Relaxed structures from a DFT study of the reaction O-H* + ZrCl4 → O-ZrCl3* + HCl (first ligand exchange) on hydroxylated α-Al2O3(0001), with 15.3 bridging OH per nm²

They can include metastable forms and reference structures, such as a clean host or a free molecule. Learned potentials proposed many of the starting structures, and made any amorphous part.

A slab (Al49Cl4H21O84Zr), relaxed in r2SCAN+rVV10 with the first 35 atoms held:
159
Lattice="12.5758 0 0 -6.2879 10.891 0 0 0 22.5" pbc="T T F"
Al 0.001 0 6
Al 8.085 1.556 6
Al 3.594 3.112 6
Al -0.897 4.668 6
Al 7.187 6.224 6
Al 2.696 7.78 6
Al -1.796 9.335 6
O 11.002 0.59 6.137
O 1.299 1.069 6.137
O 3.871 1.453 6.137
O 6.511 2.146 6.137
O 9.383 2.625 6.137
O -0.621 3.009 6.137
O 2.019 3.702 6.137
O 4.892 4.181 6.137
O 7.464 4.565 6.137
O -2.472 5.258 6.137
O 0.401 5.737 6.137
O 2.972 6.121 6.137
O 5.612 6.814 6.137
O -4.091 7.293 6.137
O -1.519 7.677 6.137
O 1.121 8.369 6.137
O 3.994 8.848 6.137
O 6.565 9.233 6.137
O -3.37 9.925 6.137
O -0.498 10.404 6.137
O 2.074 10.789 6.137
Al 5.391 1.038 7.002
Al 0.899 2.594 7.002
Al 8.984 4.149 7.002
Al 4.492 5.705 7.002
Al 0.001 7.261 7.002
Al -4.491 8.817 7.002
Al 3.594 10.373 7.002
Al 2.695 0.516 7.281
Al 10.778 2.072 7.282
Al 6.291 3.63 7.281
Al 1.797 5.188 7.274
Al -2.697 6.745 7.28
Al 5.393 8.299 7.283
Al 0.898 9.856 7.283
O 4.277 0.068 8.282
O 6.79 0.561 8.281
O 9.599 0.934 8.284
O -0.216 1.618 8.283
O 2.296 2.113 8.274
O 5.109 2.491 8.278
O 7.87 3.177 8.285
O 10.38 3.667 8.275
O 0.613 4.042 8.275
O 3.378 4.731 8.277
O 5.892 5.225 8.28
O 8.7 5.599 8.28
O -1.118 6.291 8.272
O 1.399 6.784 8.276
O 4.208 7.156 8.274
O 6.973 7.845 8.28
O -3.092 8.34 8.277
O -0.285 8.713 8.282
O 2.476 9.404 8.281
O 4.992 9.895 8.282
O -4.775 10.267 8.278
Al 3.599 3.104 9.134
Al -0.907 4.666 9.127
Al 2.698 7.789 9.146
Al 8.087 1.555 9.162
Al 7.194 6.226 9.157
Al -1.802 9.338 9.161
Al -6.284 10.881 9.16
Al 5.393 1.034 9.621
Al 0.887 2.569 9.6
Al 8.973 4.148 9.62
Al 4.511 5.709 9.599
Al -0.017 7.28 9.602
Al -4.488 8.817 9.62
Al 3.595 10.377 9.624
O 2.204 3.591 10.443
O 0.202 5.627 10.43
O 2.972 6.342 10.437
O 8.363 0.125 10.472
O 11.19 0.481 10.488
O 1.116 0.953 10.463
O 3.865 1.679 10.457
O 6.69 2.041 10.475
O 9.202 2.523 10.479
O -0.622 3.226 10.467
O 4.693 4.085 10.477
O 7.458 4.789 10.473
O -2.287 5.148 10.462
O 5.804 6.706 10.455
O 8.307 7.185 10.472
O -1.528 7.898 10.463
O 1.305 8.242 10.479
O 3.806 8.737 10.46
O 6.565 9.452 10.469
O -3.182 9.814 10.472
O -0.676 10.293 10.469
Al 1.792 5.201 11.221
Al 2.697 0.517 11.411
Al 10.767 2.061 11.429
Al 6.291 3.635 11.427
Al -2.691 6.743 11.41
Al 5.39 8.29 11.406
Al 0.91 9.859 11.41
Al 8.054 1.582 11.737
Al 3.595 3.117 11.695
Al -0.928 4.654 11.68
Al 7.163 6.244 11.728
Al 2.687 7.793 11.73
Al -1.797 9.351 11.736
Al 6.28 10.89 11.736
H 0.826 3.258 12.545
O -1.256 6.187 12.537
O 4.214 7.3 12.522
O 6.924 0.448 12.602
O 9.582 1.119 12.61
O -0.381 1.553 12.567
O 2.423 2.054 12.57
O 5.097 2.686 12.581
O 7.657 3.105 12.632
O -2.001 3.552 12.629
O 0.702 4.236 12.558
O 3.139 4.708 12.612
O 6.006 5.132 12.591
H 3.913 5.317 12.644
O 8.699 5.773 12.589
O 1.542 6.579 12.623
H 0.649 6.985 12.645
O 6.766 7.763 12.622
O -2.927 8.219 12.614
O -0.247 8.865 12.567
O 2.266 9.299 12.623
O 5.134 9.77 12.607
O -4.758 10.444 12.587
O -2.223 10.877 12.62
H 4.81 0.605 12.688
H 8.396 3.734 12.677
H 7.509 8.388 12.654
H 3.029 9.895 12.706
H 7.233 0.199 13.476
H 9.666 1.431 13.512
H -0.357 1.715 13.517
H 2.675 1.918 13.494
H 5.154 2.883 13.521
H -1.669 3.429 13.53
H 6.246 4.912 13.494
H 8.782 6.032 13.508
H -1.231 6.253 13.501
H 4.291 7.35 13.483
H -2.654 8.063 13.52
H -0.082 9.011 13.501
H 5.429 9.463 13.468
H -4.563 10.67 13.497
Zr 1.732 5.013 14.375
Cl 0.051 3.296 15.243
Cl 3.279 3.318 15.324
Cl 0 6.553 15.29
Cl 3.321 6.593 15.356

A slab (Al49Cl4H21O84Zr), relaxed in r2SCAN+rVV10 with the first 35 atoms held:
159
Lattice="12.5758 0 0 -6.2879 10.891 0 0 0 22.5" pbc="T T F"
Al 0.001 0 6
Al 8.085 1.556 6
Al 3.594 3.112 6
Al -0.897 4.668 6
Al 7.187 6.224 6
Al 2.696 7.78 6
Al -1.796 9.335 6
O 11.002 0.59 6.137
O 1.299 1.069 6.137
O 3.871 1.453 6.137
O 6.511 2.146 6.137
O 9.383 2.625 6.137
O -0.621 3.009 6.137
O 2.019 3.702 6.137
O 4.892 4.181 6.137
O 7.464 4.565 6.137
O -2.472 5.258 6.137
O 0.401 5.737 6.137
O 2.972 6.121 6.137
O 5.612 6.814 6.137
O -4.091 7.293 6.137
O -1.519 7.677 6.137
O 1.121 8.369 6.137
O 3.994 8.848 6.137
O 6.565 9.233 6.137
O -3.37 9.925 6.137
O -0.498 10.404 6.137
O 2.074 10.788 6.137
Al 5.39 1.038 7.002
Al 0.899 2.594 7.002
Al 8.984 4.149 7.002
Al 4.492 5.705 7.002
Al 0.001 7.261 7.002
Al -4.49 8.817 7.002
Al 3.594 10.373 7.002
Al 2.694 0.519 7.28
Al 10.779 2.075 7.281
Al 6.291 3.631 7.281
Al 1.796 5.185 7.28
Al -2.696 6.741 7.282
Al 5.394 8.299 7.282
Al 0.898 9.858 7.279
O 4.278 0.067 8.279
O 6.79 0.557 8.279
O 9.598 0.932 8.277
O -0.215 1.618 8.281
O 2.297 2.111 8.272
O 5.106 2.489 8.274
O 7.872 3.179 8.276
O 10.384 3.669 8.275
O 0.613 4.047 8.278
O 3.373 4.736 8.285
O 5.888 5.227 8.277
O 8.7 5.6 8.277
O -1.112 6.293 8.283
O 1.399 6.793 8.285
O 4.205 7.155 8.281
O 6.972 7.843 8.278
O -3.087 8.336 8.277
O -0.281 8.713 8.287
O 2.472 9.401 8.281
O 4.99 9.892 8.28
O -4.775 10.265 8.277
Al 3.597 3.102 9.149
Al 2.699 7.789 9.132
Al -1.801 9.338 9.142
Al 8.087 1.561 9.152
Al -0.903 4.666 9.152
Al 7.19 6.221 9.157
Al -6.284 10.883 9.162
Al 5.392 1.045 9.615
Al 0.885 2.571 9.604
Al 8.982 4.15 9.618
Al 4.498 5.705 9.61
Al -0.005 7.273 9.613
Al -4.497 8.813 9.616
Al 3.603 10.385 9.613
O 6.703 2.047 10.447
O 2.202 3.565 10.443
O 8.372 0.117 10.46
O 11.193 0.481 10.467
O 1.117 0.954 10.465
O 3.872 1.676 10.465
O 9.208 2.517 10.466
O -0.613 3.236 10.469
O 4.697 4.075 10.464
O 7.461 4.791 10.461
O -2.283 5.145 10.462
O 0.223 5.647 10.461
O 2.936 6.348 10.462
O 5.797 6.705 10.456
O 8.305 7.186 10.465
O -1.507 7.901 10.488
O 1.285 8.271 10.528
O 3.797 8.745 10.459
O 6.56 9.453 10.463
O -3.183 9.812 10.454
O -0.684 10.288 10.467
Al 1.788 5.125 11.288
Al 2.697 0.519 11.399
Al 10.791 2.066 11.417
Al 6.291 3.634 11.399
Al -2.705 6.732 11.414
Al 5.411 8.296 11.415
Al 0.899 9.91 11.37
Al 12.558 0.009 11.744
Al 8.082 1.602 11.724
Al 3.575 3.14 11.733
Al -0.921 4.675 11.729
Al 7.164 6.243 11.732
Al 2.726 7.799 11.678
Al -1.836 9.335 11.696
O 6.93 0.476 12.53
O 4.232 7.317 12.528
H 4.816 0.631 12.605
O 9.602 1.091 12.574
O -0.411 1.536 12.627
O 2.44 2.016 12.595
O 5.105 2.671 12.57
O 7.655 3.108 12.619
O -2.039 3.548 12.603
O 0.648 4.315 12.561
O 3.141 4.719 12.562
O 6.014 5.121 12.582
H 3.917 5.31 12.587
O 8.698 5.763 12.575
O -1.353 6.179 12.613
O 6.773 7.764 12.617
O -2.92 8.223 12.613
O 5.117 9.78 12.586
O -4.752 10.436 12.559
O -2.194 10.87 12.605
H 0.351 2.135 12.673
H 8.388 3.744 12.675
H -0.624 6.795 12.711
H 7.523 8.377 12.669
O 2.24 9.277 12.695
O 1.597 6.846 12.819
O -0.254 8.984 12.754
H 2.966 9.916 12.844
H 2.049 6.168 13.362
H -0.531 9.655 13.409
H 7.125 0.327 13.474
H 9.734 1.283 13.504
H 2.731 1.779 13.479
H 5.305 2.831 13.493
H -1.732 3.318 13.484
H 0.794 4.538 13.489
H 6.295 4.897 13.472
H 8.879 6.003 13.486
H 4.316 7.511 13.472
H -2.574 8.027 13.497
H 5.305 9.543 13.498
H -4.569 10.572 13.489
Zr 1.163 8.2 14.505
Cl -1.124 8.087 15.423
Cl 3.479 8.326 15.364
Cl 1.05 10.528 15.382
Cl 1.271 5.932 15.522

A slab (Al49H21O84), relaxed in r2SCAN+rVV10 with the first 35 atoms held:
154
Lattice="12.5758 0 0 -6.2879 10.891 0 0 0 22.5" pbc="T T F"
Al 0.001 0 6
Al 8.085 1.556 6
Al 3.594 3.112 6
Al -0.897 4.668 6
Al 7.187 6.224 6
Al 2.696 7.78 6
Al -1.796 9.335 6
O 11.002 0.59 6.137
O 1.299 1.069 6.137
O 3.871 1.453 6.137
O 6.511 2.146 6.137
O 9.383 2.625 6.137
O -0.621 3.009 6.137
O 2.019 3.702 6.137
O 4.892 4.181 6.137
O 7.464 4.565 6.137
O -2.472 5.258 6.137
O 0.401 5.737 6.137
O 2.972 6.121 6.137
O 5.612 6.814 6.137
O -4.091 7.293 6.137
O -1.519 7.677 6.137
O 1.121 8.369 6.137
O 3.994 8.848 6.137
O 6.565 9.233 6.137
O -3.37 9.925 6.137
O -0.498 10.404 6.137
O 2.074 10.788 6.137
Al 5.39 1.038 7.002
Al 0.899 2.594 7.002
Al 8.984 4.149 7.002
Al 4.492 5.705 7.002
Al 0.001 7.261 7.002
Al -4.49 8.817 7.002
Al 3.594 10.373 7.002
Al 2.697 0.52 7.28
Al 10.781 2.075 7.279
Al 6.287 3.632 7.28
Al 1.798 5.188 7.284
Al -2.693 6.743 7.28
Al 5.389 8.297 7.281
Al 0.899 9.852 7.281
O 4.275 0.065 8.28
O 6.79 0.559 8.277
O 9.6 0.935 8.279
O -0.216 1.618 8.279
O 2.296 2.113 8.28
O 5.105 2.488 8.275
O 7.87 3.179 8.281
O 10.382 3.672 8.279
O 0.613 4.042 8.28
O 3.377 4.734 8.277
O 5.893 5.227 8.274
O 8.7 5.602 8.28
O -1.118 6.288 8.281
O 1.396 6.781 8.28
O 4.207 7.157 8.28
O 6.973 7.847 8.281
O -3.091 8.338 8.28
O -0.286 8.711 8.276
O 2.481 9.402 8.28
O 4.994 9.895 8.279
O -4.772 10.269 8.281
Al 0.002 0 9.143
Al 8.087 1.555 9.142
Al -0.895 4.669 9.146
Al 7.184 6.223 9.144
Al 3.592 3.115 9.151
Al 2.693 7.775 9.163
Al -1.791 9.333 9.151
Al 5.384 1.039 9.608
Al 0.906 2.599 9.618
Al 8.982 4.154 9.608
Al 4.477 5.709 9.617
Al 0.004 7.256 9.62
Al -4.486 8.817 9.612
Al 3.589 10.366 9.609
O 4.718 4.074 10.449
O 8.368 0.131 10.465
O 11.176 0.472 10.481
O 1.103 0.965 10.479
O 3.871 1.676 10.461
O 6.694 2.039 10.46
O 9.196 2.526 10.469
O -0.634 3.201 10.457
O 2.206 3.593 10.471
O 7.47 4.792 10.467
O -2.292 5.136 10.481
O 0.2 5.623 10.471
O 2.968 6.346 10.47
O 5.8 6.704 10.46
O 8.308 7.19 10.473
O -1.516 7.891 10.475
O 1.304 8.276 10.451
O 3.808 8.746 10.467
O 6.565 9.453 10.463
O -3.182 9.812 10.472
O -0.681 10.3 10.461
Al 2.707 0.526 11.397
Al 10.765 2.064 11.376
Al 6.288 3.635 11.383
Al -2.684 6.732 11.392
Al 5.378 8.292 11.386
Al 0.908 9.857 11.38
Al 1.797 5.197 11.484
Al 0.004 0.001 11.702
Al 8.045 1.578 11.703
Al 3.589 3.147 11.71
Al -0.875 4.645 11.697
Al 7.16 6.245 11.705
Al 2.662 7.786 11.742
Al -1.802 9.354 11.719
O 6.934 0.45 12.605
O 9.562 1.155 12.644
O 2.444 2.025 12.591
O 5.123 2.653 12.559
O 7.663 3.104 12.624
O -2.006 3.541 12.643
O 0.623 4.234 12.61
O 3.2 4.648 12.612
O 6.04 5.117 12.599
O 8.684 5.8 12.629
O -1.286 6.174 12.615
O 1.559 6.673 12.609
O 4.22 7.326 12.552
O 6.772 7.769 12.625
O -2.914 8.216 12.63
H 7.516 8.394 12.631
O -0.258 8.894 12.575
O 2.275 9.331 12.619
O 5.159 9.779 12.627
O -4.753 10.428 12.571
O -2.215 10.876 12.628
H 4.822 0.605 12.66
O -0.442 1.493 12.66
H 0.873 3.303 12.699
H 8.399 3.736 12.658
H 3.921 5.292 12.673
H 0.646 6.978 12.707
H 3.038 9.927 12.669
H 7.359 0.162 13.417
H 11.62 1.144 13.394
H 9.521 1.702 13.433
H -1.483 3.29 13.411
H 6.424 4.841 13.434
H 5.572 9.417 13.416
H 2.775 1.799 13.462
H 5.269 2.929 13.463
H -1.633 5.904 13.467
H 8.666 6.279 13.461
H 4.333 7.493 13.487
H -2.469 8.009 13.455
H -0.102 9.203 13.467
H -4.581 10.708 13.47

A slab (Al49Cl3H20O84Zr), relaxed in r2SCAN+rVV10 with the first 35 atoms held:
157
Lattice="12.5758 0 0 -6.2879 10.891 0 0 0 22.5" pbc="T T F"
Al 0.001 0 6
Al 8.085 1.556 6
Al 3.594 3.112 6
Al -0.897 4.668 6
Al 7.187 6.224 6
Al 2.696 7.78 6
Al -1.796 9.335 6
O 11.002 0.59 6.137
O 1.299 1.069 6.137
O 3.871 1.453 6.137
O 6.511 2.146 6.137
O 9.383 2.625 6.137
O -0.621 3.009 6.137
O 2.019 3.702 6.137
O 4.892 4.181 6.137
O 7.464 4.565 6.137
O -2.472 5.258 6.137
O 0.401 5.737 6.137
O 2.972 6.121 6.137
O 5.612 6.814 6.137
O -4.091 7.293 6.137
O -1.519 7.677 6.137
O 1.121 8.369 6.137
O 3.994 8.848 6.137
O 6.565 9.233 6.137
O -3.37 9.925 6.137
O -0.498 10.404 6.137
O 2.074 10.789 6.137
Al 5.391 1.038 7.002
Al 0.899 2.594 7.002
Al 8.984 4.149 7.002
Al 4.492 5.705 7.002
Al 0.001 7.261 7.002
Al -4.491 8.817 7.002
Al 3.594 10.373 7.002
Al 2.695 0.516 7.281
Al 10.78 2.073 7.281
Al 6.291 3.63 7.281
Al 1.796 5.187 7.277
Al -2.695 6.744 7.281
Al 5.392 8.299 7.282
Al 0.899 9.857 7.281
O 4.277 0.068 8.28
O 6.79 0.562 8.279
O 9.599 0.934 8.278
O -0.214 1.619 8.282
O 2.298 2.115 8.276
O 5.11 2.491 8.279
O 7.87 3.177 8.283
O 10.383 3.668 8.278
O 0.614 4.045 8.279
O 3.377 4.732 8.28
O 5.89 5.224 8.28
O 8.701 5.598 8.28
O -1.117 6.291 8.276
O 1.399 6.785 8.277
O 4.205 7.154 8.279
O 6.972 7.843 8.278
O -3.092 8.338 8.276
O -0.286 8.714 8.28
O 2.476 9.403 8.28
O 4.992 9.893 8.278
O -4.774 10.266 8.276
Al 3.6 3.106 9.137
Al -0.906 4.667 9.144
Al 2.695 7.786 9.149
Al 8.09 1.556 9.157
Al 7.19 6.223 9.153
Al -1.803 9.339 9.155
Al -6.284 10.883 9.157
Al 5.395 1.037 9.617
Al 0.894 2.574 9.606
Al 8.981 4.15 9.621
Al 4.499 5.709 9.607
Al -0.014 7.282 9.601
Al -4.491 8.814 9.616
Al 3.596 10.376 9.615
O 0.203 5.639 10.438
O 8.365 0.129 10.462
O 11.19 0.477 10.468
O 1.117 0.952 10.46
O 3.867 1.676 10.457
O 6.695 2.04 10.473
O 9.206 2.524 10.475
O -0.606 3.23 10.472
O 2.204 3.595 10.454
O 4.692 4.08 10.481
O 7.46 4.788 10.471
O -2.28 5.138 10.474
O 2.961 6.336 10.459
O 5.801 6.703 10.455
O 8.305 7.182 10.467
O -1.525 7.9 10.463
O 1.304 8.254 10.474
O 3.808 8.735 10.456
O 6.565 9.45 10.465
O -3.181 9.81 10.465
O -0.676 10.297 10.466
Al 1.766 5.189 11.258
Al 2.7 0.502 11.404
Al 10.79 2.067 11.406
Al 6.292 3.632 11.411
Al -2.693 6.733 11.4
Al 5.395 8.293 11.405
Al 0.913 9.869 11.394
Al 12.558 0.007 11.731
Al 8.071 1.588 11.733
Al 3.579 3.106 11.697
Al -0.881 4.656 11.724
Al 7.16 6.244 11.721
Al 2.698 7.815 11.728
Al -1.796 9.342 11.725
O -1.275 6.218 12.539
O 4.219 7.31 12.528
O 6.939 0.456 12.607
O 9.609 1.11 12.575
O -0.412 1.531 12.626
O 2.423 2.017 12.552
O 5.097 2.676 12.574
O 7.655 3.105 12.633
O -1.996 3.55 12.635
O 0.677 4.338 12.641
O 3.162 4.688 12.639
O 6.004 5.127 12.59
O 8.689 5.771 12.595
H 0.649 7.068 12.632
O 6.767 7.763 12.621
O -2.941 8.223 12.603
H 7.509 8.389 12.649
O -0.244 8.875 12.576
O 2.28 9.332 12.611
O 5.127 9.776 12.592
O -4.764 10.436 12.577
O -2.216 10.862 12.62
H 4.814 0.595 12.671
H 0.359 2.12 12.672
H 8.391 3.736 12.687
H 3.943 5.287 12.666
O 1.553 6.684 12.654
H 3.04 9.936 12.66
H 7.3 0.189 13.456
H 9.777 1.337 13.49
H 2.585 1.87 13.489
H 5.259 2.834 13.504
H -1.612 3.263 13.468
H 6.282 4.906 13.482
H 8.755 6.072 13.503
H -1.353 6.184 13.499
H 4.32 7.345 13.485
H -2.658 8.064 13.505
H -0.106 9.139 13.487
H 5.413 9.5 13.466
H -4.602 10.672 13.491
Zr 1.636 5.02 14.229
Cl 3.437 6.275 15.346
Cl -0.249 5.973 15.441
Cl 1.934 2.973 15.481

A slab (Al49Cl3H20O84Zr), relaxed in r2SCAN+rVV10 with the first 35 atoms held:
157
Lattice="12.5758 0 0 -6.2879 10.891 0 0 0 22.5" pbc="T T F"
Al 0.001 0 6
Al 8.085 1.556 6
Al 3.594 3.112 6
Al -0.897 4.668 6
Al 7.187 6.224 6
Al 2.696 7.78 6
Al -1.796 9.335 6
O 11.002 0.59 6.137
O 1.299 1.069 6.137
O 3.871 1.453 6.137
O 6.511 2.146 6.137
O 9.383 2.625 6.137
O -0.621 3.009 6.137
O 2.019 3.702 6.137
O 4.892 4.181 6.137
O 7.464 4.565 6.137
O -2.472 5.258 6.137
O 0.401 5.737 6.137
O 2.972 6.121 6.137
O 5.612 6.814 6.137
O -4.091 7.293 6.137
O -1.519 7.677 6.137
O 1.121 8.369 6.137
O 3.994 8.848 6.137
O 6.565 9.233 6.137
O -3.37 9.925 6.137
O -0.498 10.404 6.137
O 2.074 10.789 6.137
Al 5.391 1.038 7.002
Al 0.899 2.594 7.002
Al 8.984 4.149 7.002
Al 4.492 5.705 7.002
Al 0.001 7.261 7.002
Al -4.491 8.817 7.002
Al 3.594 10.373 7.002
Al 2.695 0.517 7.281
Al 10.78 2.075 7.282
Al 6.291 3.63 7.281
Al 1.795 5.187 7.278
Al -2.695 6.742 7.281
Al 5.393 8.299 7.281
Al 0.9 9.857 7.28
O 4.279 0.066 8.284
O 6.789 0.558 8.282
O 9.599 0.933 8.278
O -0.214 1.623 8.282
O 2.298 2.116 8.275
O 5.109 2.489 8.279
O 7.868 3.175 8.282
O 10.382 3.666 8.278
O 0.613 4.049 8.283
O 3.376 4.733 8.28
O 5.888 5.224 8.277
O 8.698 5.597 8.278
O -1.116 6.292 8.279
O 1.399 6.786 8.279
O 4.206 7.154 8.276
O 6.971 7.845 8.275
O -3.091 8.338 8.276
O -0.284 8.714 8.283
O 2.477 9.403 8.28
O 4.994 9.897 8.277
O -4.773 10.268 8.275
Al 3.599 3.107 9.136
Al 2.697 7.786 9.144
Al 8.089 1.555 9.157
Al -0.911 4.665 9.156
Al 7.188 6.222 9.152
Al -1.803 9.335 9.154
Al -6.281 10.889 9.158
Al 5.393 1.032 9.618
Al 0.891 2.582 9.61
Al 8.976 4.146 9.62
Al 4.501 5.707 9.605
Al -0.011 7.281 9.6
Al -4.492 8.816 9.611
Al 3.603 10.381 9.613
O 5.801 6.706 10.45
O 8.367 0.125 10.46
O 11.192 0.486 10.468
O 1.12 0.958 10.46
O 3.866 1.672 10.46
O 6.692 2.031 10.475
O 9.201 2.521 10.474
O -0.601 3.244 10.481
O 2.204 3.597 10.453
O 4.691 4.076 10.476
O 7.449 4.782 10.463
O -2.282 5.134 10.463
O 0.204 5.657 10.457
O 2.965 6.34 10.458
O 8.294 7.179 10.453
O -1.524 7.897 10.47
O 1.309 8.252 10.481
O 3.821 8.739 10.45
O 6.571 9.459 10.461
O -3.18 9.811 10.463
O -0.672 10.287 10.48
Al 1.769 5.192 11.265
Al 2.699 0.504 11.408
Al 10.791 2.081 11.41
Al 6.288 3.626 11.409
Al -2.724 6.719 11.377
Al 5.419 8.305 11.401
Al 0.924 9.859 11.381
Al 12.561 0.022 11.733
Al 8.067 1.58 11.733
Al 3.576 3.106 11.696
Al 7.145 6.238 11.726
Al 2.749 7.819 11.716
Al -1.811 9.336 11.723
Al -0.882 4.69 11.754
O 4.259 7.324 12.521
O 6.937 0.426 12.607
O 9.606 1.11 12.577
O -0.415 1.541 12.627
O 2.424 2.021 12.556
O 5.093 2.669 12.575
O 7.646 3.095 12.631
O -2.004 3.558 12.624
O 3.16 4.691 12.62
O 5.987 5.122 12.583
O 8.672 5.742 12.551
O -1.414 6.185 12.608
O 6.779 7.768 12.614
O -2.966 8.222 12.581
H 7.542 8.369 12.644
O -0.258 8.807 12.615
O 2.285 9.327 12.601
O 5.135 9.786 12.588
O -4.763 10.447 12.576
O -2.208 10.854 12.624
H 4.816 0.594 12.672
H 0.349 2.136 12.688
H 8.38 3.731 12.672
O 0.683 4.39 12.651
H 3.955 5.27 12.658
O 1.637 6.722 12.697
H 3.032 9.948 12.662
H 0.846 7.288 12.777
H -0.844 6.916 12.854
H 7.312 0.172 13.454
H 9.779 1.338 13.49
H 2.564 1.879 13.497
H 5.256 2.847 13.501
H -1.651 3.304 13.481
H 6.235 4.927 13.489
H 8.889 5.92 13.466
H 4.374 7.308 13.477
H -2.731 7.999 13.484
H -0.153 9.162 13.502
H 5.421 9.506 13.461
H -4.601 10.67 13.494
Zr 1.668 5.046 14.252
Cl 3.677 6.014 15.316
Cl 0.028 6.32 15.448
Cl 1.694 2.963 15.478

A slab (Al49Cl3H20O84Zr), relaxed in r2SCAN+rVV10 with the first 35 atoms held:
157
Lattice="12.5758 0 0 -6.2879 10.891 0 0 0 22.5" pbc="T T F"
Al 0.001 0 6
Al 8.085 1.556 6
Al 3.594 3.112 6
Al -0.897 4.668 6
Al 7.187 6.224 6
Al 2.696 7.78 6
Al -1.796 9.335 6
O 11.002 0.59 6.137
O 1.299 1.069 6.137
O 3.871 1.453 6.137
O 6.511 2.146 6.137
O 9.383 2.625 6.137
O -0.621 3.009 6.137
O 2.019 3.702 6.137
O 4.892 4.181 6.137
O 7.464 4.565 6.137
O -2.472 5.258 6.137
O 0.401 5.737 6.137
O 2.972 6.121 6.137
O 5.612 6.814 6.137
O -4.091 7.293 6.137
O -1.519 7.677 6.137
O 1.121 8.369 6.137
O 3.994 8.848 6.137
O 6.565 9.233 6.137
O -3.37 9.925 6.137
O -0.498 10.404 6.137
O 2.074 10.789 6.137
Al 5.391 1.038 7.002
Al 0.899 2.594 7.002
Al 8.984 4.149 7.002
Al 4.492 5.705 7.002
Al 0.001 7.261 7.002
Al -4.491 8.817 7.002
Al 3.594 10.373 7.002
Al 2.695 0.516 7.282
Al 10.778 2.073 7.282
Al 6.292 3.629 7.28
Al 1.797 5.19 7.277
Al -2.695 6.744 7.28
Al 5.391 8.299 7.28
Al 0.899 9.856 7.282
O 4.273 0.069 8.286
O 6.786 0.559 8.28
O 9.597 0.933 8.28
O -0.216 1.623 8.285
O 2.295 2.117 8.284
O 5.106 2.489 8.282
O 7.871 3.173 8.283
O 10.386 3.664 8.28
O 0.614 4.044 8.283
O 3.378 4.73 8.277
O 5.893 5.222 8.277
O 8.703 5.596 8.278
O -1.115 6.291 8.275
O 1.4 6.785 8.276
O 4.211 7.155 8.271
O 6.974 7.843 8.277
O -3.093 8.341 8.275
O -0.287 8.715 8.279
O 2.477 9.404 8.276
O 4.992 9.895 8.276
O -4.777 10.27 8.279
Al 3.598 3.111 9.139
Al -0.904 4.67 9.141
Al 8.086 1.55 9.16
Al 7.196 6.221 9.152
Al 2.701 7.789 9.15
Al -1.802 9.335 9.16
Al 6.286 10.886 9.155
Al 5.387 1.034 9.62
Al 0.892 2.583 9.607
Al 8.98 4.14 9.618
Al 4.513 5.708 9.596
Al -0.009 7.283 9.604
Al -4.494 8.812 9.613
Al 3.588 10.373 9.619
O 0.21 5.634 10.444
O 2.986 6.345 10.427
O 5.812 6.696 10.447
O 8.355 0.12 10.466
O 11.185 0.477 10.473
O 1.103 0.961 10.474
O 3.851 1.683 10.471
O 6.69 2.035 10.472
O 9.204 2.517 10.478
O -0.599 3.227 10.498
O 2.198 3.612 10.471
O 4.698 4.078 10.475
O 7.462 4.781 10.465
O -2.279 5.134 10.459
O 8.307 7.18 10.461
O -1.528 7.902 10.456
O 1.307 8.253 10.464
O 3.803 8.737 10.455
O 6.559 9.447 10.46
O -3.193 9.813 10.469
O -0.69 10.297 10.474
Al 1.806 5.249 11.258
Al 2.678 0.51 11.395
Al 10.784 2.064 11.419
Al 6.296 3.625 11.406
Al -2.69 6.737 11.387
Al 5.388 8.275 11.39
Al 0.899 9.849 11.405
Al 8.061 1.571 11.737
Al 3.588 3.122 11.703
Al -0.907 4.684 11.71
Al 7.173 6.236 11.724
Al 2.672 7.795 11.743
Al -1.822 9.362 11.74
Al 6.245 10.861 11.728
O 4.231 7.302 12.505
O 4.037 0.007 12.618
O 6.923 0.443 12.602
O 9.599 1.106 12.575
O 2.354 2.079 12.577
O 5.096 2.654 12.575
O 7.652 3.095 12.63
O -1.986 3.554 12.625
O 0.705 4.322 12.643
O 6.015 5.117 12.587
H 3.994 5.252 12.635
O 8.715 5.752 12.561
O -1.303 6.204 12.583
O 1.608 6.608 12.614
H -0.601 6.873 12.632
O 6.77 7.752 12.615
O -2.94 8.216 12.611
O -0.278 8.866 12.56
O 2.261 9.309 12.628
O 5.112 9.741 12.589
O -4.774 10.449 12.567
H 4.789 0.62 12.671
O -0.469 1.451 12.679
H 1.056 3.411 12.67
H 8.389 3.727 12.67
O 3.208 4.663 12.658
H 7.524 8.362 12.653
H 3.023 9.911 12.674
H 0.361 1.895 12.872
H 7.24 0.172 13.467
H 9.779 1.296 13.495
H 2.568 1.936 13.508
H 5.252 2.857 13.498
H -1.666 3.328 13.502
H 6.288 4.905 13.482
H 8.889 5.974 13.476
H 4.386 7.339 13.454
H -2.588 7.955 13.467
H -0.07 8.945 13.492
H 5.402 9.469 13.462
H -4.575 10.59 13.493
Zr 1.749 5.523 14.254
Cl 1.648 3.312 15.353
Cl 3.718 6.321 15.403
Cl 0.073 6.681 15.512
